Relaxed structures from a DFT study of these cases:
- a 2-atom Mn cluster on α-cristobalite SiO2(101) with 4.9 single silanols per nm²
- a single Mn adatom on α-cristobalite SiO2(101) with 4.9 single silanols per nm²
- a 3-atom Mn cluster on α-cristobalite SiO2(101) with 4.9 single silanols per nm²
- a 4-atom Mn cluster on α-cristobalite SiO2(101) with 4.9 single silanols per nm²
- a 5-atom Mn cluster on α-cristobalite SiO2(101) with 4.9 single silanols per nm²
- a 6-atom Mn cluster on α-cristobalite SiO2(101) with 4.9 single silanols per nm²

They can include metastable forms and reference structures, such as a clean host or a free molecule. Learned potentials proposed many of the starting structures, and made any amorphous part.

A slab (H16Mn4O64Si32, net moment 20 μB), relaxed in r2SCAN+rVV10 with the first 40 atoms held:
116
Lattice="12.8567 0 0 -2.0524 12.6918 0 0 0 26.8" pbc="T T F"
H 7.08 2.814 2
H 3.353 5.987 2
H -0.375 9.16 2
H 8.755 12.333 2
H 1.73 0.184 2.474
H 10.859 3.357 2.474
H 7.132 6.53 2.474
H 3.405 9.703 2.474
O 5.86 1.102 3.332
O 2.133 4.275 3.332
O 11.262 7.448 3.332
O 7.535 10.621 3.332
Si 6.589 2.542 3.355
Si 2.862 5.715 3.355
Si -0.866 8.888 3.355
Si 8.264 12.061 3.355
Si 2.254 0.294 3.843
O 9.267 0.518 3.774
Si 11.383 3.467 3.843
O 5.539 3.691 3.774
Si 7.656 6.64 3.843
O 1.812 6.864 3.774
Si 3.929 9.813 3.843
O 10.941 10.037 3.774
O 0 2.816 3.898
O 9.129 5.989 3.898
O 5.402 9.162 3.898
O 1.675 12.335 3.898
Si 5.232 0.017 4.345
O 2.383 1.84 4.29
Si 1.505 3.19 4.345
O 11.512 5.013 4.29
Si 10.634 6.363 4.345
O 7.785 8.186 4.29
Si 6.907 9.536 4.345
O 4.058 11.359 4.29
O 7.806 2.578 4.414
O 4.078 5.75 4.414
O 0.351 8.923 4.414
O 9.48 12.096 4.414
Si 9.103 1.719 4.847
Si 5.38 4.89 4.848
O 10.408 2.672 4.866
O 6.677 5.853 4.866
Si 1.653 8.067 4.858
O 2.955 9.023 4.865
Si 10.777 11.238 4.854
O -0.774 12.191 4.866
O 5.267 0.658 5.824
O 1.51 3.81 5.839
O 10.661 7.018 5.818
O 6.912 10.183 5.823
O 8.88 1.129 6.331
O 5.205 4.281 6.333
O 10.565 10.664 6.35
O 1.496 7.515 6.372
O 9.232 5.339 7.233
O 1.761 11.671 7.223
Si 4.605 0.392 7.266
O 0.108 2.161 7.335
Si 0.884 3.579 7.31
Si 10.006 6.759 7.265
O 5.505 8.533 7.295
Si 6.273 9.962 7.284
O 3.57 1.585 7.61
O 8.979 7.959 7.612
O 5.261 11.161 7.648
O -0.11 4.798 7.668
Si 9.422 1.338 7.841
Si 5.725 4.487 7.853
Si 1.968 7.719 7.912
Si 11.08 10.853 7.875
O 10.874 0.661 8.002
O -0.303 10.222 8.049
O 7.198 3.886 8.093
O 9.595 2.903 8.196
O 5.822 6.063 8.191
O 3.441 7.106 8.172
O 2.085 9.28 8.324
O -1.642 12.411 8.278
O 5.751 0.413 8.403
Si 12.385 1.072 8.394
O 2.081 3.593 8.405
Si 8.744 4.266 8.354
O 11.17 6.782 8.383
Si 5.001 7.432 8.371
O 7.46 9.985 8.382
Si 1.221 10.643 8.357
Si 3.404 2.735 8.738
Si 8.761 9.098 8.743
O 8.375 0.609 8.834
O 4.695 3.692 8.809
Si -0.364 5.945 8.791
O 10.056 10.057 8.847
Si 5.05 12.305 8.785
O 0.913 6.94 8.853
O 8.954 4.911 9.831
O 1.364 11.402 9.798
O 12.382 1.665 9.898
O 5.311 8.036 9.878
H 6.257 8.19 10.066
H 3.298 1.01 10.193
O 3.16 1.971 10.183
H 9.838 4.831 10.214
O -0.741 5.311 10.235
O 8.335 8.409 10.16
O 4.76 11.658 10.242
H 0.344 1.774 10.392
H 2.042 11.082 10.402
H 8.8 7.62 10.457
H -0.035 4.898 10.763
H 5.492 11.421 10.814
Mn 2.39 5.702 11.637
Mn 4.324 7.622 11.878
Mn 2.712 3.031 12.161
Mn 4.799 4.896 12.183

A slab (H16Mn4O64Si32, net moment 20 μB), relaxed in r2SCAN+rVV10 with the first 40 atoms held:
116
Lattice="12.8567 0 0 -2.0524 12.6918 0 0 0 26.8" pbc="T T F"
H 7.08 2.814 2
H 3.353 5.987 2
H -0.375 9.16 2
H 8.755 12.333 2
H 1.73 0.184 2.474
H 10.859 3.357 2.474
H 7.132 6.53 2.474
H 3.405 9.703 2.474
O 5.86 1.102 3.332
O 2.133 4.275 3.332
O 11.262 7.448 3.332
O 7.535 10.621 3.332
Si 6.589 2.542 3.355
Si 2.862 5.715 3.355
Si -0.866 8.888 3.355
Si 8.264 12.061 3.355
Si 2.254 0.294 3.843
O 9.267 0.518 3.774
Si 11.383 3.467 3.843
O 5.539 3.691 3.774
Si 7.656 6.64 3.843
O 1.812 6.864 3.774
Si 3.929 9.813 3.843
O 10.941 10.037 3.774
O 0 2.816 3.898
O 9.129 5.989 3.898
O 5.402 9.162 3.898
O 1.675 12.335 3.898
Si 5.232 0.017 4.345
O 2.383 1.84 4.29
Si 1.505 3.19 4.345
O 11.512 5.013 4.29
Si 10.634 6.363 4.345
O 7.785 8.186 4.29
Si 6.907 9.536 4.345
O 4.058 11.359 4.29
O 7.806 2.578 4.414
O 4.078 5.75 4.414
O 0.351 8.923 4.414
O 9.48 12.096 4.414
Si 5.374 4.89 4.848
Si 1.654 8.067 4.839
Si 9.106 1.719 4.85
O 10.406 2.678 4.864
O 6.679 5.844 4.866
O 2.954 9.023 4.864
Si 10.778 11.238 4.854
O -0.775 12.191 4.863
O 5.268 0.649 5.828
O 1.515 3.84 5.825
O 10.661 6.977 5.84
O 6.906 10.18 5.825
O 8.928 1.143 6.346
O 5.152 4.305 6.337
O 1.489 7.457 6.323
O 10.579 10.662 6.35
Si 4.63 0.426 7.29
O 0.156 2.128 7.255
Si 0.898 3.563 7.287
O 9.198 5.349 7.293
Si 10.011 6.746 7.296
O 5.55 8.519 7.322
Si 6.296 9.961 7.3
O 1.752 11.729 7.289
O 3.628 1.65 7.613
O 9.022 7.968 7.641
O -0.155 4.736 7.673
O 5.267 11.143 7.671
Si 2.008 7.708 7.831
Si 9.445 1.343 7.869
Si 5.686 4.482 7.852
Si -1.738 10.839 7.87
O 7.146 3.811 8.006
O -0.27 10.189 8.021
O 10.919 0.726 8.069
O 3.465 7.056 8.081
O 5.857 6.05 8.218
O 2.143 9.273 8.162
O 9.556 2.911 8.257
Si 8.662 4.25 8.348
O -1.608 12.4 8.264
O 5.796 0.437 8.406
Si 12.461 1.083 8.374
O 2.075 3.624 8.389
O 11.179 6.718 8.421
Si 5.009 7.411 8.364
O 7.501 9.995 8.373
Si 1.257 10.615 8.352
Si -0.311 5.928 8.748
O 8.408 0.583 8.836
Si 3.383 2.754 8.772
O 0.932 6.958 8.779
Si 8.792 9.113 8.769
Si 5.074 12.291 8.813
O 4.66 3.747 8.858
O 10.095 10.062 8.852
O -0.244 1.756 9.845
O 8.81 4.949 9.813
O 1.488 11.245 9.828
O 5.16 7.993 9.9
H 0.644 1.77 10.224
O 3.02 2.043 10.186
H 6.061 8.203 10.197
O 8.386 8.436 10.191
O -0.292 5.397 10.298
O 4.947 11.681 10.299
H 3.481 1.234 10.427
H -0.721 4.566 10.529
H 8.916 7.703 10.518
H 8.52 4.449 10.58
H 1.543 10.589 10.56
H 4.11 11.292 10.579
Mn 1.187 6.878 11.544
Mn 3.493 8.413 11.452
Mn 1.343 9.247 12.946
Mn 2.827 7.138 13.768

A slab (H16Mn4O64Si32, net moment 20 μB), relaxed in r2SCAN+rVV10 with the first 40 atoms held:
116
Lattice="12.8567 0 0 -2.0524 12.6918 0 0 0 26.8" pbc="T T F"
H 7.08 2.814 2
H 3.353 5.987 2
H -0.375 9.16 2
H 8.755 12.333 2
H 1.73 0.184 2.474
H 10.859 3.357 2.474
H 7.132 6.53 2.474
H 3.405 9.703 2.474
O 5.86 1.102 3.332
O 2.133 4.275 3.332
O 11.262 7.448 3.332
O 7.535 10.621 3.332
Si 6.589 2.542 3.355
Si 2.862 5.715 3.355
Si -0.866 8.888 3.355
Si 8.264 12.061 3.355
Si 2.254 0.294 3.843
O 9.267 0.518 3.774
Si 11.383 3.467 3.843
O 5.539 3.691 3.774
Si 7.656 6.64 3.843
O 1.812 6.864 3.774
Si 3.929 9.813 3.843
O 10.941 10.037 3.774
O 0 2.816 3.898
O 9.129 5.989 3.898
O 5.402 9.162 3.898
O 1.675 12.335 3.898
Si 5.232 0.017 4.345
O 2.383 1.84 4.29
Si 1.505 3.19 4.345
O 11.512 5.013 4.29
Si 10.634 6.363 4.345
O 7.785 8.186 4.29
Si 6.907 9.536 4.345
O 4.058 11.359 4.29
O 7.806 2.578 4.414
O 4.078 5.75 4.414
O 0.351 8.923 4.414
O 9.48 12.096 4.414
Si 9.106 1.721 4.85
Si 5.378 4.894 4.848
O 10.409 2.675 4.865
O 6.683 5.846 4.865
Si 1.65 8.065 4.855
O 2.953 9.021 4.865
Si 10.775 11.237 4.851
O -0.774 12.188 4.867
O 5.236 0.63 5.842
O 1.543 3.817 5.83
O 10.67 6.987 5.832
O 6.938 10.19 5.818
O 8.912 1.152 6.347
O 5.177 4.329 6.346
O 10.543 10.655 6.339
O 1.465 7.494 6.356
O 5.558 8.454 7.202
Si 4.623 0.366 7.312
O 0.127 2.132 7.267
Si 0.901 3.553 7.282
O 9.301 5.295 7.3
Si 10.05 6.728 7.295
Si 6.303 9.89 7.265
O 1.768 11.653 7.3
O -0.118 4.753 7.631
O 9.011 7.913 7.639
O 5.242 11.048 7.645
O 3.611 1.572 7.69
Si 9.444 1.315 7.868
Si 5.731 4.514 7.856
Si 1.981 7.663 7.884
Si 11.077 10.815 7.858
O 10.918 0.684 8.03
O 7.192 3.854 8.006
O -0.316 10.147 7.986
O 3.469 7.065 8.06
O 9.56 2.865 8.311
O 5.86 6.068 8.275
Si 5.009 7.44 8.346
O 2.066 9.219 8.319
O -1.623 12.371 8.267
O 5.816 0.364 8.4
Si 12.453 1.057 8.366
O 2.075 3.563 8.398
Si 8.715 4.242 8.381
O 11.229 6.765 8.403
O 7.472 9.923 8.377
Si 1.195 10.579 8.366
O 8.422 0.498 8.809
Si 3.421 2.761 8.768
O 4.694 3.743 8.829
Si -0.322 5.881 8.779
O 0.975 6.842 8.845
Si 8.775 9.052 8.769
O 10.057 10.037 8.844
Si 5.092 12.216 8.758
O 8.896 4.976 9.826
O 5.168 8.165 9.798
O 1.316 11.314 9.808
O -0.132 1.627 9.862
H 12.423 2.511 10.099
O -0.552 5.143 10.208
H 6.045 8.126 10.201
O 8.409 8.359 10.194
O 4.963 11.512 10.24
O 3.329 2.178 10.302
H 4.822 10.554 10.261
H 8.795 7.499 10.388
H 2.564 1.633 10.528
H 8.539 4.497 10.602
H 11.414 5.187 10.568
H 1.176 10.821 10.618
Mn 5.213 2.179 11.609
Mn 6.997 0.139 12.126
Mn 7.748 2.746 12.423
Mn 5.997 1.703 14.2

A slab (H16Mn4O64Si32, net moment 20 μB), relaxed in r2SCAN+rVV10 with the first 40 atoms held:
116
Lattice="12.8567 0 0 -2.0524 12.6918 0 0 0 26.8" pbc="T T F"
H 7.08 2.814 2
H 3.353 5.987 2
H -0.375 9.16 2
H 8.755 12.333 2
H 1.73 0.184 2.474
H 10.859 3.357 2.474
H 7.132 6.53 2.474
H 3.405 9.703 2.474
O 5.86 1.102 3.332
O 2.133 4.275 3.332
O 11.262 7.448 3.332
O 7.535 10.621 3.332
Si 6.589 2.542 3.355
Si 2.862 5.715 3.355
Si -0.866 8.888 3.355
Si 8.264 12.061 3.355
Si 2.254 0.294 3.843
O 9.267 0.518 3.774
Si 11.383 3.467 3.843
O 5.539 3.691 3.774
Si 7.656 6.64 3.843
O 1.812 6.864 3.774
Si 3.929 9.813 3.843
O 10.941 10.037 3.774
O 0 2.816 3.898
O 9.129 5.989 3.898
O 5.402 9.162 3.898
O 1.675 12.335 3.898
Si 5.232 0.017 4.345
O 2.383 1.84 4.29
Si 1.505 3.19 4.345
O 11.512 5.013 4.29
Si 10.634 6.363 4.345
O 7.785 8.186 4.29
Si 6.907 9.536 4.345
O 4.058 11.359 4.29
O 7.806 2.578 4.414
O 4.078 5.75 4.414
O 0.351 8.923 4.414
O 9.48 12.096 4.414
Si 9.102 1.719 4.849
Si 5.38 4.891 4.848
O 10.408 2.67 4.865
O 6.678 5.852 4.864
Si 1.653 8.067 4.857
O 2.955 9.022 4.863
Si 10.778 11.238 4.855
O -0.775 12.192 4.865
O 5.251 0.667 5.82
O 1.505 3.811 5.835
O 10.665 7.016 5.817
O 6.915 10.185 5.822
O 8.876 1.135 6.335
O 5.208 4.286 6.334
O 1.494 7.512 6.37
O 10.579 10.671 6.357
O 9.272 5.303 7.225
O 1.789 11.655 7.221
Si 4.603 0.391 7.266
O 0.101 2.162 7.323
Si 0.887 3.578 7.308
Si 10.017 6.739 7.263
O 5.522 8.505 7.273
Si 6.279 9.939 7.279
O 3.556 1.563 7.639
O 8.971 7.923 7.608
O -0.116 4.789 7.668
O 5.254 11.122 7.657
Si 9.412 1.315 7.851
Si 5.731 4.483 7.854
Si 1.971 7.712 7.907
Si 11.078 10.845 7.889
O 10.872 0.648 8
O 7.209 3.889 8.082
O -0.296 10.245 8.08
O 9.579 2.873 8.239
O 5.827 6.054 8.209
O 3.449 7.106 8.157
O 2.084 9.271 8.314
O -1.676 12.398 8.323
O 5.772 0.43 8.378
Si 12.383 1.08 8.381
O 2.097 3.602 8.381
Si 8.754 4.256 8.358
O 11.182 6.784 8.378
Si 5.007 7.425 8.366
O 7.467 9.964 8.376
Si 1.237 10.644 8.368
Si 3.405 2.736 8.746
Si 8.759 9.062 8.738
O 8.379 0.554 8.837
O 4.707 3.678 8.806
Si -0.361 5.935 8.792
O 10.056 10.021 8.84
Si 5.034 12.276 8.779
O 0.923 6.923 8.851
O 12.523 1.797 9.828
O 8.962 4.931 9.822
O 1.391 11.388 9.812
O 5.324 8.056 9.861
H 6.277 8.161 10.056
H 3.14 1.057 10.226
O 3.183 2.025 10.216
H 9.852 4.873 10.198
O -0.751 5.306 10.233
O 8.33 8.366 10.151
O 4.653 11.645 10.224
H 2.246 11.298 10.253
H 8.75 7.537 10.405
H 12.456 1.292 10.641
H -0.054 4.849 10.749
H 5.235 11.022 10.667
Mn 2.26 5.887 11.582
Mn 4.326 7.638 11.885
Mn 2.333 3.203 11.977
Mn 4.596 4.876 12.117

A slab (H16Mn4O64Si32, net moment 20 μB), relaxed in r2SCAN+rVV10 with the first 40 atoms held:
116
Lattice="12.8567 0 0 -2.0524 12.6918 0 0 0 26.8" pbc="T T F"
H 7.08 2.814 2
H 3.353 5.987 2
H -0.375 9.16 2
H 8.755 12.333 2
H 1.73 0.184 2.474
H 10.859 3.357 2.474
H 7.132 6.53 2.474
H 3.405 9.703 2.474
O 5.86 1.102 3.332
O 2.133 4.275 3.332
O 11.262 7.448 3.332
O 7.535 10.621 3.332
Si 6.589 2.542 3.355
Si 2.862 5.715 3.355
Si -0.866 8.888 3.355
Si 8.264 12.061 3.355
Si 2.254 0.294 3.843
O 9.267 0.518 3.774
Si 11.383 3.467 3.843
O 5.539 3.691 3.774
Si 7.656 6.64 3.843
O 1.812 6.864 3.774
Si 3.929 9.813 3.843
O 10.941 10.037 3.774
O 0 2.816 3.898
O 9.129 5.989 3.898
O 5.402 9.162 3.898
O 1.675 12.335 3.898
Si 5.232 0.017 4.345
O 2.383 1.84 4.29
Si 1.505 3.19 4.345
O 11.512 5.013 4.29
Si 10.634 6.363 4.345
O 7.785 8.186 4.29
Si 6.907 9.536 4.345
O 4.058 11.359 4.29
O 7.806 2.578 4.414
O 4.078 5.75 4.414
O 0.351 8.923 4.414
O 9.48 12.096 4.414
Si 9.1 1.719 4.848
Si 5.38 4.891 4.846
O 10.409 2.668 4.866
O 6.678 5.852 4.865
Si 1.653 8.066 4.857
O 2.955 9.021 4.864
Si 10.779 11.238 4.858
O -0.774 12.192 4.864
O 5.261 0.665 5.82
O 1.501 3.804 5.84
O 10.669 7.02 5.814
O 6.915 10.184 5.823
O 8.854 1.139 6.331
O 5.205 4.285 6.332
O 1.498 7.508 6.37
O 10.588 10.678 6.364
O 9.284 5.304 7.222
O 1.794 11.654 7.22
Si 4.613 0.388 7.264
Si 0.897 3.57 7.319
Si 10.026 6.741 7.262
O 5.527 8.508 7.28
Si 6.285 9.942 7.282
O 0.141 2.143 7.368
O 3.57 1.567 7.628
O 8.977 7.922 7.61
O -0.109 4.778 7.684
O 5.259 11.125 7.66
Si 9.419 1.315 7.837
Si 5.744 4.48 7.847
O 10.878 0.644 7.932
Si 1.981 7.709 7.906
Si 11.087 10.851 7.898
O 7.222 3.884 8.059
O -0.287 10.247 8.088
O 9.594 2.872 8.227
O 5.838 6.05 8.204
O 3.458 7.101 8.16
Si 8.766 4.251 8.348
O 2.093 9.269 8.31
O -1.662 12.401 8.336
O 5.776 0.426 8.383
Si 12.363 1.065 8.407
O 2.118 3.614 8.386
O 11.196 6.787 8.372
Si 5.017 7.42 8.366
O 7.475 9.965 8.376
Si 1.248 10.643 8.369
Si 3.423 2.735 8.738
Si 8.767 9.063 8.74
O 8.392 0.557 8.834
O 4.728 3.673 8.808
Si -0.354 5.933 8.799
O 10.065 10.017 8.842
Si 5.047 12.282 8.781
O 0.938 6.916 8.854
O 8.958 4.925 9.816
O 1.422 11.384 9.813
O 12.255 1.671 9.897
O 5.339 8.036 9.868
H 6.292 8.162 10.048
O 8.331 8.361 10.149
H 3.229 1.058 10.241
O 3.171 2.024 10.203
H 9.832 4.834 10.22
O -0.741 5.321 10.246
H 2.277 11.273 10.25
O 4.677 11.654 10.231
H 8.75 7.529 10.397
H 0.149 1.769 10.496
H 5.318 11.13 10.719
H -0.037 4.892 10.779
Mn 2.273 5.938 11.53
Mn 2.26 3.265 11.925
Mn 4.388 7.638 11.899
Mn 4.545 4.865 12.225

A slab (H16Mn4O64Si32, net moment 20 μB), relaxed in r2SCAN+rVV10 with the first 40 atoms held:
116
Lattice="12.8567 0 0 -2.0524 12.6918 0 0 0 26.8" pbc="T T F"
H 7.08 2.814 2
H 3.353 5.987 2
H -0.375 9.16 2
H 8.755 12.333 2
H 1.73 0.184 2.474
H 10.859 3.357 2.474
H 7.132 6.53 2.474
H 3.405 9.703 2.474
O 5.86 1.102 3.332
O 2.133 4.275 3.332
O 11.262 7.448 3.332
O 7.535 10.621 3.332
Si 6.589 2.542 3.355
Si 2.862 5.715 3.355
Si -0.866 8.888 3.355
Si 8.264 12.061 3.355
Si 2.254 0.294 3.843
O 9.267 0.518 3.774
Si 11.383 3.467 3.843
O 5.539 3.691 3.774
Si 7.656 6.64 3.843
O 1.812 6.864 3.774
Si 3.929 9.813 3.843
O 10.941 10.037 3.774
O 0 2.816 3.898
O 9.129 5.989 3.898
O 5.402 9.162 3.898
O 1.675 12.335 3.898
Si 5.232 0.017 4.345
O 2.383 1.84 4.29
Si 1.505 3.19 4.345
O 11.512 5.013 4.29
Si 10.634 6.363 4.345
O 7.785 8.186 4.29
Si 6.907 9.536 4.345
O 4.058 11.359 4.29
O 7.806 2.578 4.414
O 4.078 5.75 4.414
O 0.351 8.923 4.414
O 9.48 12.096 4.414
Si 1.652 8.066 4.849
Si 9.105 1.721 4.856
O 10.411 2.673 4.865
Si 5.373 4.89 4.851
O 6.68 5.842 4.865
O 2.953 9.023 4.864
Si 10.779 11.237 4.855
O -0.776 12.194 4.865
O 5.255 0.658 5.824
O 1.516 3.84 5.821
O 10.676 6.99 5.831
O 6.926 10.171 5.829
O 5.128 4.308 6.335
O 1.473 7.482 6.344
O 8.924 1.17 6.366
O 10.591 10.664 6.356
O 0.102 2.154 7.242
O 9.191 5.337 7.223
O 1.744 11.687 7.234
Si 4.587 0.408 7.267
Si 0.87 3.584 7.269
Si 9.999 6.737 7.271
O 5.503 8.496 7.261
Si 6.278 9.918 7.284
O 3.569 1.613 7.608
O -0.167 4.767 7.631
O 8.995 7.958 7.595
O 5.263 11.126 7.632
Si 9.384 1.38 7.906
Si 5.659 4.489 7.854
Si 1.97 7.704 7.869
Si 11.073 10.849 7.893
O 7.126 3.839 7.986
O 3.432 7.077 8.117
O -0.306 10.25 8.123
O 10.864 0.774 8.15
O 5.804 6.05 8.238
O 2.088 9.27 8.236
O 9.506 2.942 8.313
O -1.677 12.419 8.277
O 5.747 0.42 8.393
Si 12.418 1.109 8.356
O 2.04 3.616 8.377
Si 8.63 4.309 8.352
O 11.158 6.74 8.408
Si 4.983 7.434 8.38
O 7.449 9.939 8.401
Si 1.24 10.636 8.369
Si -0.347 5.922 8.747
O 8.341 0.575 8.84
Si 3.345 2.741 8.751
O 4.633 3.712 8.84
O 0.901 6.941 8.816
Si 8.76 9.059 8.761
O 10.032 10.061 8.846
Si 5.021 12.264 8.763
O -0.199 1.809 9.836
O 8.749 5.092 9.762
O 1.454 11.302 9.838
O 5.193 8.079 9.857
H 0.725 1.833 10.143
O 2.938 2.041 10.164
O -0.489 5.126 10.176
H 6.086 8.02 10.223
O 8.427 8.314 10.165
H 2.348 11.246 10.201
O 4.664 11.584 10.197
H 8.739 7.405 10.275
H 3.401 1.242 10.436
H 5.164 10.812 10.478
H 9.041 4.573 10.565
H -0.614 5.635 10.992
Mn 11.326 3.183 11.077
Mn 8.969 2.342 12.305
Mn 10.022 4.706 13.07
Mn 11.277 2.423 13.747

A slab (H16Mn4O64Si32, net moment 20 μB), relaxed in r2SCAN+rVV10 with the first 40 atoms held:
116
Lattice="12.8567 0 0 -2.0524 12.6918 0 0 0 26.8" pbc="T T F"
H 7.08 2.814 2
H 3.353 5.987 2
H -0.375 9.16 2
H 8.755 12.333 2
H 1.73 0.184 2.474
H 10.859 3.357 2.474
H 7.132 6.53 2.474
H 3.405 9.703 2.474
O 5.86 1.102 3.332
O 2.133 4.275 3.332
O 11.262 7.448 3.332
O 7.535 10.621 3.332
Si 6.589 2.542 3.355
Si 2.862 5.715 3.355
Si -0.866 8.888 3.355
Si 8.264 12.061 3.355
Si 2.254 0.294 3.843
O 9.267 0.518 3.774
Si 11.383 3.467 3.843
O 5.539 3.691 3.774
Si 7.656 6.64 3.843
O 1.812 6.864 3.774
Si 3.929 9.813 3.843
O 10.941 10.037 3.774
O 0 2.816 3.898
O 9.129 5.989 3.898
O 5.402 9.162 3.898
O 1.675 12.335 3.898
Si 5.232 0.017 4.345
O 2.383 1.84 4.29
Si 1.505 3.19 4.345
O 11.512 5.013 4.29
Si 10.634 6.363 4.345
O 7.785 8.186 4.29
Si 6.907 9.536 4.345
O 4.058 11.359 4.29
O 7.806 2.578 4.414
O 4.078 5.75 4.414
O 0.351 8.923 4.414
O 9.48 12.096 4.414
Si 9.107 1.72 4.85
O 10.407 2.678 4.862
Si 5.378 4.89 4.85
O 6.677 5.85 4.865
Si 1.651 8.066 4.851
O 2.954 9.02 4.865
Si 10.776 11.237 4.853
O -0.774 12.189 4.864
O 5.261 0.646 5.83
O 1.526 3.834 5.824
O 10.66 7.012 5.82
O 6.895 10.182 5.824
O 8.935 1.143 6.345
O 5.192 4.299 6.343
O 10.553 10.661 6.346
O 1.478 7.485 6.351
O 9.173 5.372 7.223
Si 4.595 0.427 7.28
O 0.111 2.157 7.254
Si 0.871 3.586 7.275
Si 9.977 6.776 7.258
O 5.458 8.574 7.314
Si 6.253 9.994 7.288
O 1.721 11.722 7.266
O 3.593 1.657 7.59
O -0.157 4.787 7.614
O 8.971 7.992 7.589
O 5.253 11.205 7.642
Si 9.427 1.383 7.871
Si 5.678 4.517 7.872
Si 1.927 7.711 7.888
Si 11.066 10.849 7.871
O -0.322 10.207 8.039
O 10.89 0.757 8.121
O 7.149 3.913 8.124
O 9.558 2.958 8.209
O 5.797 6.099 8.197
O 3.401 7.099 8.172
O 2.057 9.277 8.254
O -1.652 12.412 8.254
O 5.744 0.448 8.417
Si 12.44 1.108 8.381
O 2.036 3.628 8.398
Si 8.694 4.31 8.357
O 11.134 6.773 8.389
Si 4.955 7.455 8.359
O 7.444 10 8.377
Si 1.2 10.649 8.364
Si -0.398 5.919 8.748
Si 8.738 9.108 8.742
O 8.361 0.65 8.829
Si 3.357 2.761 8.752
O 4.624 3.767 8.841
O 0.869 6.927 8.826
O 10.033 10.07 8.848
Si 5.048 12.335 8.801
O 8.909 4.981 9.825
O 1.407 11.356 9.808
O -0.195 1.773 9.85
O 5.184 8.037 9.897
O 8.321 8.38 10.14
H 0.7 1.71 10.209
O 3.016 2.033 10.165
H 9.8 4.914 10.193
O -0.738 5.231 10.183
H 6.111 8.201 10.152
O 4.944 11.684 10.274
H 3.447 1.192 10.356
H -0.28 4.418 10.419
H 8.748 7.548 10.366
H 1.584 10.753 10.573
H 4.085 11.405 10.619
Mn 3.619 8.67 11.326
Mn 0.951 8.403 12.02
Mn 2.47 10.388 13.163
Mn 2.921 7.789 13.824

A slab (H16Mn4O64Si32), relaxed in r2SCAN+rVV10 with the first 40 atoms held:
116
Lattice="12.8567 0 0 -2.0524 12.6918 0 0 0 26.8" pbc="T T F"
H 7.08 2.814 2
H 3.353 5.987 2
H -0.375 9.16 2
H 8.755 12.333 2
H 1.73 0.184 2.474
H 10.859 3.357 2.474
H 7.132 6.53 2.474
H 3.405 9.703 2.474
O 5.86 1.102 3.332
O 2.133 4.275 3.332
O 11.262 7.448 3.332
O 7.535 10.621 3.332
Si 6.589 2.542 3.355
Si 2.862 5.715 3.355
Si -0.866 8.888 3.355
Si 8.264 12.061 3.355
Si 2.254 0.294 3.843
O 9.267 0.518 3.774
Si 11.383 3.467 3.843
O 5.539 3.691 3.774
Si 7.656 6.64 3.843
O 1.812 6.864 3.774
Si 3.929 9.813 3.843
O 10.941 10.037 3.774
O 0 2.816 3.898
O 9.129 5.989 3.898
O 5.402 9.162 3.898
O 1.675 12.335 3.898
Si 5.232 0.017 4.345
O 2.383 1.84 4.29
Si 1.505 3.19 4.345
O 11.512 5.013 4.29
Si 10.634 6.363 4.345
O 7.785 8.186 4.29
Si 6.907 9.536 4.345
O 4.058 11.359 4.29
O 7.806 2.578 4.414
O 4.078 5.75 4.414
O 0.351 8.923 4.414
O 9.48 12.096 4.414
Si 9.108 1.722 4.846
Si 5.379 4.89 4.844
O 10.408 2.679 4.859
O 6.675 5.852 4.863
Si 1.653 8.063 4.856
O 2.951 9.025 4.865
Si 10.774 11.238 4.851
O -0.771 12.184 4.867
O 5.251 0.628 5.837
O 1.541 3.827 5.829
O 10.678 7.035 5.808
O 6.866 10.169 5.834
O 8.937 1.147 6.336
O 5.211 4.26 6.322
O 10.523 10.683 6.349
O 1.503 7.471 6.353
O 9.169 5.41 7.187
Si 9.989 6.802 7.24
Si 4.641 0.478 7.317
O 0.148 2.136 7.258
Si 0.892 3.573 7.28
Si 6.258 10.061 7.328
O 5.428 8.666 7.442
O 1.746 11.783 7.416
O 3.625 1.712 7.586
O -0.15 4.761 7.613
O 8.99 8.022 7.57
O 5.319 11.311 7.684
Si 9.45 1.427 7.846
Si 5.728 4.543 7.827
Si 1.947 7.688 7.899
Si 11.055 10.847 7.867
O -0.329 10.194 7.968
O 10.902 0.758 8.078
O 9.634 3.01 8.132
O 7.186 3.925 8.112
O 5.849 6.136 8.056
O 3.423 7.085 8.19
O 2.052 9.271 8.217
Si 8.734 4.333 8.322
Si 1.175 10.606 8.35
O -1.642 12.4 8.293
O 5.79 0.538 8.433
Si 12.443 1.099 8.375
O 2.048 3.61 8.417
O 11.145 6.773 8.371
Si 4.976 7.445 8.385
O 7.488 10.046 8.377
Si 3.42 2.819 8.747
Si -0.396 5.906 8.736
Si 8.748 9.118 8.739
O 8.378 0.791 8.843
O 4.663 3.852 8.835
O 0.876 6.897 8.81
O 10.062 10.057 8.869
Si 5.096 12.421 8.879
O -0.233 1.778 9.847
O 8.959 4.992 9.794
O 1.209 11.114 9.933
O 5.261 7.797 9.98
H 9.863 4.95 10.139
O 8.321 8.356 10.118
H 1.458 12.037 10.093
O 3.218 2.051 10.175
O -0.768 5.209 10.16
H 6.188 8.007 10.2
H 0.593 1.602 10.308
H 8.753 7.519 10.321
O 4.96 11.825 10.321
H -0.346 4.371 10.373
H 3.87 2.203 10.863
H 2.176 8.348 10.867
Mn 3.847 8.484 11.466
Mn 1.867 9.998 11.672
Mn 4.418 10.974 11.893
Mn 3.358 9.507 13.809
